Relaxed crystal structures

Sc5Ni3 (P63/mcm), relaxed in PBEsol:
{"group": "P6_3/mcm", "cell": {"a": 7.651, "c": 5.476}, "sites": [["Sc", "4d", "1/3", "2/3", 0], ["Sc", "6g", 0.244, 0, 0.25], ["Ni", "6g", 0.597, 0, 0.25]]}

Sc5Ni3 (P63/mcm), relaxed in r2SCAN:
{"group": "P6_3/mcm", "cell": {"a": 7.725, "c": 5.545}, "sites": [["Sc", "4d", "1/3", "2/3", 0], ["Sc", "6g", 0.2447, 0, 0.25], ["Ni", "6g", 0.5963, 0, 0.25]]}

Sc5Ni3 (Pnma), relaxed in r2SCAN:
{"group": "Pnma", "cell": {"a": 5.667, "b": 12.654, "c": 8.038}, "sites": [["Sc", "4c", 0.256, 0.25, 0.003], ["Sc", "8d", 0.0313, 0.5859, 0.2105], ["Sc", "8d", 0.235, 0.1262, 0.3603], ["Ni", "4c", 0.1984, 0.25, 0.642], ["Ni", "8d", 0.1857, 0.5457, 0.5436]]}

Sc5Ru3 (P4/mmm), relaxed in r2SCAN:
{"group": "P4/mmm", "cell": {"a": 3.236, "c": 14.445}, "sites": [["Sc", "1a", 0, 0, 0], ["Sc", "2g", 0, 0, 0.2124], ["Sc", "2h", 0.5, 0.5, 0.3951], ["Ru", "1b", 0, 0, 0.5], ["Ru", "2h", 0.5, 0.5, 0.1148]]}

Sc5Ir3 (P63/mcm), relaxed in PBEsol:
{"group": "P6_3/mcm", "cell": {"a": 7.815, "c": 5.608}, "sites": [["Sc", "4d", "1/3", "2/3", 0], ["Sc", "6g", 0.2589, 0, 0.25], ["Ir", "6g", 0.608, 0, 0.25]]}

Sc5Ir3 (P4/ncc), relaxed in r2SCAN:
{"group": "P4/ncc", "origin": 2, "cell": {"a": 10.22, "c": 5.916}, "sites": [["Sc", "4b", 0.75, 0.25, 0], ["Sc", "16g", 0.4607, 0.3344, 0.1288], ["Ir", "4c", 0.25, 0.25, 0.3751], ["Ir", "8f", 0.4049, 0.5951, 0.25]]}

Sc5Ni3 (P4/ncc), relaxed in r2SCAN:
{"group": "P4/ncc", "origin": 2, "cell": {"a": 10.113, "c": 5.704}, "sites": [["Sc", "4b", 0.75, 0.25, 0], ["Sc", "16g", 0.4594, 0.337, 0.1281], ["Ni", "4c", 0.25, 0.25, 0.3786], ["Ni", "8f", 0.4053, 0.5947, 0.25]]}

Sc5Hf3 (P-6m2), relaxed in PBEsol:
{"group": "P-6m2", "cell": {"a": 6.43, "c": 5.018}, "sites": [["Sc", "1a", 0, 0, 0], ["Hf", "3j", 0.4984, 0.5016, 0], ["Sc", "1d", "1/3", "2/3", 0.5], ["Sc", "3k", 0.831, 0.169, 0.5]]}

Sc5Hf3 (Amm2), relaxed in r2SCAN:
{"group": "Amm2", "cell": {"a": 5.074, "b": 6.511, "c": 11.408}, "sites": [["Hf", "4d", 0, 0.2459, 0], ["Hf", "2b", 0.5, 0, 0.0788], ["Sc", "2a", 0, 0, 0.2444], ["Sc", "2a", 0, 0, 0.7457], ["Sc", "2b", 0.5, 0, 0.5791], ["Sc", "4e", 0.5, 0.248, 0.3347]]}

Sc5Zr3 (Amm2), relaxed in r2SCAN:
{"group": "Amm2", "cell": {"a": 5.114, "b": 6.558, "c": 11.506}, "sites": [["Zr", "4d", 0, 0.2482, 0], ["Zr", "2b", 0.5, 0, 0.0803], ["Sc", "2a", 0, 0, 0.2455], ["Sc", "2a", 0, 0, 0.7455], ["Sc", "2b", 0.5, 0, 0.5793], ["Sc", "4e", 0.5, 0.2475, 0.335]]}
